Relaxed structures: amorphous Si69Al24Ca7 oxynitride with 22% N

A learned potential made each cell by melting and quenching, and DFT then relaxed it at 0 K.

A cell of the glass, with its volume free (Al9Ca3N13O47Si25), relaxed in r2SCAN+rVV10:
97
Lattice="10.6712 0 0 0 10.6712 0 0 0 10.6712" pbc="T T T"
Al 7.825 4.305 0.19
Si 0.105 4.106 0.43
Si 9.77 8.925 0.443
O 10.482 5.724 0.693
Ca 3.049 3.129 0.793
O 0.472 9.628 1.19
Al 1.542 0.464 1.272
Si 4.401 6.993 1.253
Si 4.418 10.072 1.389
O 3.127 6.018 1.514
O 0.955 3.546 1.64
O 5.89 10.588 1.598
O 5.7 6.233 1.732
N 9.516 7.903 1.79
O 4.293 8.507 1.788
O 3.168 0.246 1.91
N 8.103 5.18 1.851
Si 9.455 6.175 1.91
O 8.835 0.254 2.424
O 1.427 7.556 2.379
O 0.665 1.198 2.552
Si 0.243 8.595 2.616
Si 6.695 5.436 2.746
Al 7.159 10.595 2.823
O 6.003 4.011 3.137
O 10.271 5.732 3.287
Al 2.428 6.275 3.275
Si 10.095 0.537 3.351
O 7.209 8.98 3.524
O 6.741 1.4 3.605
Ca 0.498 3.39 3.739
O 2.796 4.477 3.687
N 10.669 9.626 3.952
O 6.894 6.343 4.089
O 3.566 7.391 4.05
Si 6.132 2.731 4.167
O 9.89 1.69 4.494
Si 7.436 7.8 4.575
Si 10.378 6.314 4.846
N 4.636 2.466 4.919
Si 3.401 3.626 4.952
N 1.328 6.723 5.019
N 9.148 7.537 4.995
O 2.06 2.678 5.339
O 7.152 3.222 5.367
Si 2.674 7.728 5.351
Si 9.88 9.054 5.418
O 10.047 4.828 5.565
N 8.736 10.303 5.79
O 2.403 9.244 5.892
N 6.62 8.393 6.021
Al 9.75 1.161 6.147
O 3.681 4.53 6.235
O 6.131 0.32 6.529
O 3.839 7.261 6.519
Al 5.001 1.632 6.573
Si 7.286 9.915 6.551
N 0.779 0.731 6.745
Si 1.976 1.889 6.767
N 0.034 8.791 6.927
O 9.116 2.679 6.977
Si 7.311 3.269 6.957
Si 9.536 4.368 7.039
Si 5.391 7.765 6.99
Si 1.396 9.812 7.097
O 3.404 1.26 7.333
Al 4.034 5.682 7.404
N 7.966 4.722 7.454
N 6.019 2.667 7.814
O 1.712 3.068 7.847
N 5.715 6.315 7.805
O 10.654 4.96 8.044
O 8.368 7.17 7.999
O 4.932 8.929 8.072
Al 9.497 8.394 8.207
O 7.991 9.715 8.172
O 2.595 5.656 8.429
Si 7.317 6.018 8.359
Si 1.475 4.498 8.47
O 2.176 9.883 8.523
Al 3.076 0.599 9.289
Si 5.879 2.213 9.477
O 6.662 0.775 9.605
Si 4.924 8.677 9.655
Si 7.394 10.06 9.689
O 4.294 1.931 9.786
O 10.336 8.224 9.769
O 7.408 5.682 9.908
O 1.403 4.296 10.076
O 6.463 8.801 10.14
O 4.257 7.31 10.266
O 4.119 9.967 10.333
O 1.898 1.246 10.454
O 6.489 3.208 10.574
O 9.404 3.509 10.557
Ca 1.66 6.927 10.564
O 8.697 10.014 10.63

A cell of the glass, with its volume free (Al9Ca2N13O48Si26), relaxed in r2SCAN+rVV10:
98
Lattice="10.919 0 0 0 10.919 0 0 0 10.919" pbc="T T T"
Si 4.108 4.02 0.131
O 2.577 9.225 0.125
Si 1.511 5.294 0.172
O 5.088 10.874 0.237
Al 8.34 1.345 0.293
O 9.749 2.459 0.414
Si 2.152 10.727 0.387
O 4.653 2.542 0.494
O 2.576 4.141 0.658
O 5.034 5.145 0.82
O 0.65 0.066 0.891
Si 6.588 5.51 1.118
Si 4.457 1.109 1.193
Al 10.18 9.928 1.186
O 6.418 9.006 1.354
O 7.4 4.163 1.48
O 0.875 5.99 1.486
O 10.649 8.322 1.528
O 2.933 0.638 1.554
N 7.418 1.578 1.826
Si 0.742 7.398 2.372
Ca 0.171 1.705 2.519
Si 7.816 3.063 2.546
O 6.565 6.268 2.553
O 2.175 8.2 2.649
O 9.666 10.809 2.596
N 4.823 1.156 2.871
O 9.376 3.425 2.95
Al 6.254 9.113 3.097
Si 6.457 1.24 3.211
O 2.264 2.313 3.62
O 4.618 8.903 3.57
Si 3.367 1.07 3.837
Si 3.035 8.922 3.84
O 6.978 10.702 3.78
O 8.807 5.787 3.892
Si 7.399 6.615 3.915
O 0.284 6.977 3.855
O 7.499 8.191 3.864
O 2.619 10.536 3.946
N 7.01 2.651 4.086
Al 8.795 10.751 4.075
Si 9.65 4.459 4.206
Al 2.001 3.795 4.636
O 0.252 4.111 4.554
O 2.544 5.395 4.747
O 9.193 1.364 4.867
Al 1.402 6.642 5.144
O 3.951 1.388 5.342
O 6.616 6.164 5.297
N 2.61 8.132 5.33
O 9.14 9.677 5.298
Si 8.116 2.437 5.407
O 8.937 3.868 5.594
O 2.123 3.123 6.298
O 0.288 6.19 6.601
Si 3.309 2.062 6.657
Si 5.847 6.459 6.672
Si 3.448 8.194 6.738
O 0.336 9.238 6.741
Si 9.608 9.391 6.744
O 7.626 2.092 6.91
N 5.08 7.981 6.94
Ca 10.853 3.922 7.04
O 4.886 5.214 7.072
O 9.068 7.882 7.083
O 2.545 0.906 7.508
O 4.549 2.653 7.498
Si 10.139 6.831 7.697
N 9.175 10.474 8.033
O 6.78 6.684 8.073
Si 5.098 4.019 8.18
N 2.649 8.364 8.18
Si 1.029 8.842 8.162
O 9.304 5.661 8.393
Si 7.695 2.61 8.476
Al 5.921 8.165 8.602
N 6.727 3.978 8.657
O 9.229 3.253 8.833
O 0.096 7.664 8.805
Si 1.71 0.801 8.863
N 0.247 1.699 9.101
Al 7.683 5.514 9.1
N 0.875 10.239 9.082
Si 10.311 0.105 9.231
Si 7.961 10.615 9.263
O 4.115 4.27 9.448
N 7.506 1.324 9.54
N 6.781 9.474 9.477
Si 10.422 3.004 9.965
Al 3.043 7.936 9.998
O 2.684 0.859 10.123
O 4.832 8.188 10.101
O 0.414 4.348 10.196
O 2.311 6.396 10.248
N 9.227 10.654 10.591
O 7.309 6.097 10.717
Si 5.776 9.42 10.879

A cell of the glass, with its volume free (Al9Ca3N15O50Si28), relaxed in r2SCAN+rVV10:
105
Lattice="11.1012 0 0 0 11.1012 0 0 0 11.1012" pbc="T T T"
O 7.644 6.897 0.264
Si 8.011 0.443 0.432
N 6.995 1.943 0.409
Si 0.804 6.842 0.423
Si 3.697 7.417 0.549
O 4.584 0.467 0.684
O 4.687 6.191 0.856
O 4.354 8.845 0.95
Si 3.601 10.297 0.885
O 9.55 0.525 0.956
Al 6.363 5.891 1.112
Si 8.902 7.686 1.073
O 2.227 7.077 1.203
Si 5.87 1.123 1.393
N 10.462 6.796 1.441
N 6.997 10.934 1.722
Ca 9.666 2.431 2.12
O 8.049 8.478 2.266
O 3.046 10.392 2.431
O 5.37 2.102 2.574
O 0.834 4.546 2.58
Si 10.579 5.517 2.686
N 9.197 4.601 2.756
O 6.701 5.705 2.75
Si 7.047 9.689 2.884
O 2.832 2.835 3.008
O 0.388 2.235 3.58
Si 4.184 2.237 3.648
N 5.453 9.426 3.611
Si 1.482 3.489 3.665
Si 7.886 5.082 3.659
Si 3.942 10.232 3.789
O 10.911 6.253 4.104
O 4.02 0.752 4.334
O 7.683 10.008 4.446
O 0.575 10.78 4.436
O 9.36 1.06 4.51
O 7.166 3.824 4.451
O 10 8.584 4.599
Si 10.977 1.177 4.732
O 4.624 3.311 4.775
N 8.299 6.213 4.924
Si 9.805 6.997 4.992
O 3.04 9.679 5.057
O 1.77 3.919 5.192
Al 6.255 9.217 5.294
Si 11.067 9.557 5.375
Si 5.943 3.892 5.475
Al 8.625 10.993 5.669
O 5.871 5.647 5.775
O 3.698 7.414 5.828
N 1.018 8.482 6.243
N 0.33 1.803 6.252
O 6.884 7.966 6.32
Si 2.72 8.642 6.335
Si 7.386 6.451 6.375
O 5.285 10.116 6.399
N 10.193 10.435 6.536
O 8.861 3.366 6.628
Si 4.531 6.295 6.621
O 10.055 6.848 6.586
Ca 3.395 0.317 6.652
Al 2.557 3.746 6.776
O 3.745 4.975 6.835
N 6.241 3.227 6.986
O 7.555 10.992 7.037
O 3.631 2.417 7.212
Al 10.36 2.885 7.298
Si 0.012 0.501 7.352
Si 0.114 7.579 7.42
Si 7.726 3.872 7.65
Si 6.161 10.587 7.732
O 1.469 0.119 7.939
N 7.638 5.629 7.882
N 3.046 9.165 7.932
Si 5.073 2.438 8.016
O 5.012 6.838 8.044
O 5.308 0.82 8.134
O 1.06 6.478 8.11
O 10.252 1.384 8.442
O 2.123 4.165 8.491
O 10.358 8.396 8.543
N 10.656 4.135 8.567
Al 4.495 8.379 8.775
O 5.881 9.464 8.865
Si 0.873 5.075 8.954
Al 1.932 10.08 9.185
N 8.024 3.32 9.253
N 5.161 3.124 9.523
Ca 4.004 5.144 9.518
Al 7.843 5.708 9.831
Si 9.63 3.771 9.862
O 0.031 10.488 9.923
O 8.333 0.134 9.987
O 3.626 7.464 10.039
Si 10.542 8.984 10.032
Al 10.001 0.847 10.186
Si 6.638 3.125 10.298
O 9.36 5.219 10.516
O 1.059 5.534 10.537
O 0.722 8.159 10.574
O 2.62 10.339 10.734
O 10.156 2.582 10.824
O 6.651 4.725 10.894
O 9.321 8.768 11.038

A cell of the glass, with its volume free (Al9Ca3N13O47Si25), relaxed in r2SCAN+rVV10:
97
Lattice="10.8096 0 0 0 10.8096 0 0 0 10.8096" pbc="T T T"
N 0.818 3.167 0.074
Si 2.533 6.966 0.111
O 10.477 8.708 0.236
O 3.9 2.912 0.344
O 6.533 3.255 0.714
Si 2.504 10.096 0.729
Si 7.657 4.473 0.888
O 8.989 3.472 1.032
O 3.889 7.05 0.989
Si 9.166 9.128 1.036
O 1.331 6.356 1.064
Si 5.08 2.914 1.395
Si 10.594 3.294 1.415
O 9.445 10.671 1.45
Ca 7.674 1.37 1.504
O 3.835 9.763 1.777
O 1.346 10.592 1.76
Si 4.449 8.136 2.024
O 6.043 8.088 2.012
O 5.309 1.476 2.18
O 10.533 1.872 2.179
O 7.286 5.115 2.324
O 8.874 8.163 2.288
Si 10.776 0.313 2.513
O 4.874 4.126 2.452
Si 1.216 5.796 2.579
N 0.118 4.481 2.661
O 2.72 5.498 3.039
Al 4.626 0.191 3.153
O 2.751 2.889 3.21
Si 3.605 4.229 3.433
O 4.163 8.007 3.645
O 0.853 6.958 3.76
Al 6.075 8.067 3.778
O 5.935 9.939 3.804
N 10.128 10.177 3.809
Si 7.239 5.107 3.945
Al 9.219 8.662 3.89
O 0.998 0.956 4.12
Si 10.077 4.276 4.177
O 8.832 5.31 4.247
O 9.532 2.827 4.537
O 7.521 0.942 4.62
Al 2.379 1.9 4.562
N 6.475 6.491 4.602
N 3.735 0.606 4.709
N 6.726 3.718 4.835
O 4.104 4.495 4.947
Si 0.105 0.058 5.116
Si 6.824 10.418 5.143
N 7.819 8.995 5.167
Al 7.997 2.477 5.314
O 0.212 4.964 5.334
Si 0.43 6.545 5.298
O 9.822 7.5 5.295
Ca 3.077 8.478 5.59
Si 5.347 3.879 5.841
O 0.974 9.596 5.904
O 1.881 2.692 5.997
Si 4.502 0.898 6.21
Si 6.208 6.527 6.273
Si 8.623 8.081 6.337
N 5.737 10.572 6.458
N 10.199 0.45 6.629
O 1.409 6.877 6.567
O 5.203 7.773 6.6
N 4.7 2.539 6.674
O 5.68 5.135 6.894
O 8.172 2.258 7.03
O 7.698 6.939 7.044
Al 2.928 2.555 7.303
Si 0.038 9.825 7.29
O 3.181 0.724 7.49
O 9.571 8.757 7.47
Al 5.375 9.206 7.646
Si 9.258 1.374 7.777
Al 1.272 6.204 8.309
O 3.732 9.277 8.259
O 0.369 4.743 8.442
N 1.039 9.867 8.631
O 10.287 2.261 8.665
O 6.733 9.158 8.684
Si 2.724 10.468 8.733
O 8.657 0.21 8.779
O 2.144 2.846 8.837
O 0.191 7.346 9.073
Si 0.545 3.346 9.196
Ca 8.473 7.116 9.373
O 2.599 6.258 9.475
Si 7.465 10.261 9.649
Si 0.712 8.669 9.838
N 2.758 0.416 10.288
Al 2.464 2.264 10.542
O 7.831 5.499 10.526
O 6.718 0.462 10.582
O 8.089 9.058 10.647
N 2.177 8.633 10.714

A cell of the glass, with its volume free (Al10Ca2N14O50Si27), relaxed in r2SCAN+rVV10:
103
Lattice="10.8252 0 0 0 10.8252 0 0 0 10.8252" pbc="T T T"
O 2.854 3.612 0.08
Si 9.994 5.153 0.07
Si 4.875 0.497 0.17
O 5.222 2.094 0.269
O 10.389 3.577 0.367
O 7.805 9.324 0.358
Si 1.038 9.212 0.578
O 7.962 3.742 0.699
N 10.34 8.488 0.777
Si 9.174 2.585 0.874
Si 2.731 6.616 1.098
N 1.038 -0.001 1.193
O 5.233 4.362 1.167
N 5.358 10.098 1.338
O 2.185 8.177 1.411
O 9.77 5.746 1.583
Si 6.875 4.138 1.728
O 1.7 5.563 1.809
O 4.032 6.504 2.068
N 9.306 2.117 2.529
N 6.692 5.626 2.491
Si 9.981 8.316 2.488
O 6.62 2.776 2.612
Si 4.971 5.343 2.596
Si 0.254 5.732 2.6
Si 5.816 9.659 2.941
Al 0.595 0.192 2.988
N 8.436 8.021 3.055
O 5.929 8.054 3.134
N 0.311 7.292 3.237
O 4.321 1.512 3.259
N 10.067 9.839 3.321
Si 7.183 7.001 3.366
Al 1.863 8.231 3.368
O 7.225 10.452 3.364
O 0.03 4.387 3.488
O 2.084 9.982 3.526
Si 5.359 2.653 3.675
Si 10.401 2.835 3.655
N 4.688 4.237 3.842
Al 8.071 1.487 3.926
Al 3.433 0.198 4.017
N 0.862 1.77 3.992
Si 8.567 9.513 4.099
O 4.778 9.886 4.299
O 2.89 7.306 4.383
O 6.46 2.084 4.854
O 9.275 2.681 4.929
O 7.161 6.486 4.923
O 8.62 0.263 5.145
Si 1.836 2.053 5.384
O 2.511 3.508 5.412
O 2.868 0.786 5.528
Al 3.929 4.461 5.52
N 8.276 8.788 5.711
Si 2.805 7.073 5.972
Al 4.727 9.238 6.086
Si 7.304 7.479 6.206
O 10.576 4.228 6.351
O 3.934 5.983 6.395
Al 6.595 2.838 6.458
O 1.434 6.379 6.458
Si 9.374 3.173 6.56
O 5.06 3.653 6.602
O 5.807 7.981 6.604
O 3.129 8.568 6.6
Si 8.823 10.192 6.563
O 7.921 3.851 6.703
O 1.091 1.898 6.837
O 10.332 10.184 6.992
O 5.11 10.57 7.076
Si 0.601 5.243 7.287
Ca 1.562 10.304 7.493
O 7.661 6.593 7.567
O 9.474 2.089 7.737
O 7.72 10.616 7.712
O 6.165 1.878 7.943
O 10.279 6.228 7.864
Si 6.208 0.209 8.146
Al 4.698 2.909 8.141
O 3.245 2.08 8.284
Si 1.674 2.514 8.262
N 1.532 4.234 8.336
Ca 5.179 6.547 8.622
Si 8.924 6.547 8.628
Al 9.885 1.133 9.187
O 8.915 8.002 9.256
N 0.94 1.444 9.391
O 4.955 4.113 9.389
O 9.875 10.283 9.637
N 5.815 10.618 9.745
O 8.77 5.468 9.844
O 1.676 9.627 9.939
Al 1.938 4.874 10.015
O 5.742 7.863 10.226
O 0.504 5.802 10.319
O 3.068 6.252 10.395
Si 9.217 9.084 10.416
Si 1.718 0.466 10.533
O 8.863 1.569 10.544
O 3.309 0.635 10.704
Si 4.431 3.48 10.804
Si 6.237 9.261 10.772

A cell of the glass, with its volume free (Al9Ca3N13O47Si25), relaxed in r2SCAN+rVV10:
97
Lattice="10.8075 0 0 0 10.8075 0 0 0 10.8075" pbc="T T T"
O 6.414 0.451 0.019
O 10.452 2.711 0.073
O 3.147 3.629 0.063
N 1.919 1.259 0.25
Si 9.482 9.434 0.284
O 10.261 7.997 0.445
O 10.397 10.775 0.413
O 8.497 4.412 0.459
O 0.112 5.357 0.74
O 3.777 10.165 0.749
N 5.677 5.301 0.797
O 5.811 8.403 0.752
Si 9.993 4.011 0.944
Al 5.112 3.51 1.012
Si 4.205 8.677 1.07
Si 2.586 2.549 1.199
O 8.176 9.572 1.34
Si 7.194 4.81 1.371
N 4.065 2.259 1.949
O 6.689 3.382 2.022
O 1.544 3.073 2.299
O 7.857 5.858 2.427
O 3.53 8.177 2.412
O 9.936 3.5 2.531
Si 8.212 9.338 2.949
O 9.784 9.05 3.112
O 7.115 8.214 3.333
Ca 8.08 2.503 3.539
Si 0.482 3.197 3.549
Si 4.194 2.025 3.605
O 3.328 5.897 3.622
Si 7.294 6.632 3.721
Si 2.837 7.479 3.732
O 7.71 10.683 3.722
O 5.616 1.259 3.884
N 1.138 7.424 3.901
O 1.24 10.117 4.055
Si 0.239 8.843 4.156
O 4.342 3.503 4.286
O 3.047 1.186 4.41
O 0.818 4.5 4.404
N 5.98 5.841 4.446
Si 4.424 5.088 4.483
N 0.343 1.851 4.567
Si 6.576 0.377 4.817
Si 1.533 0.695 4.878
O 8.409 6.661 4.865
Al 0.716 6.044 5.128
O 3.537 8.144 5.054
O 8.849 3.732 5.154
O 10.279 8.754 5.564
O 7.558 1.494 5.69
Al 9.191 7.558 6.148
N 4.314 5.365 6.226
Si 5.951 5.907 6.182
N 6.063 10.404 6.191
Si 8.753 4.793 6.305
O 2.009 6.144 6.325
Al 3.535 7.096 6.434
O 1.623 0.252 6.511
N 10.102 5.958 6.485
Ca 9.949 2.02 6.62
O 7.254 5.229 6.833
O 5.678 7.42 6.807
Si 7.156 0.574 7.057
Al 2.639 4.677 7.163
N 8.128 8.236 7.417
Ca 4.126 10.182 7.396
O 8.672 0.09 7.468
O 9.356 3.989 7.702
O 3.495 3.388 7.839
Si 10.497 5.173 8.001
O 3.302 7.809 7.996
O 1.127 4.493 8.083
Si 6.605 7.98 8.09
O 10.614 9.236 8.144
Al 1.001 10.474 8.087
Si 9.023 9.428 8.213
O 6.588 1.424 8.295
O 5.935 9.297 8.842
O 0.286 1.092 8.866
O 10.027 6.106 9.243
O 6.439 6.825 9.212
N 4.106 0.996 9.335
N 2.281 9.782 9.321
Al 3.779 2.867 9.394
Si 2.6 8.105 9.411
Si 5.757 1.344 9.697
N 8.476 9.445 9.78
O 1.472 7.08 9.906
O 5.513 2.911 10.14
Si 3.022 0.151 10.336
Si 0.296 1.27 10.492
Si 0.037 6.65 10.538
Al 6.815 9.606 10.507
Al 5.514 6.766 10.635
O 3.788 7.68 10.569
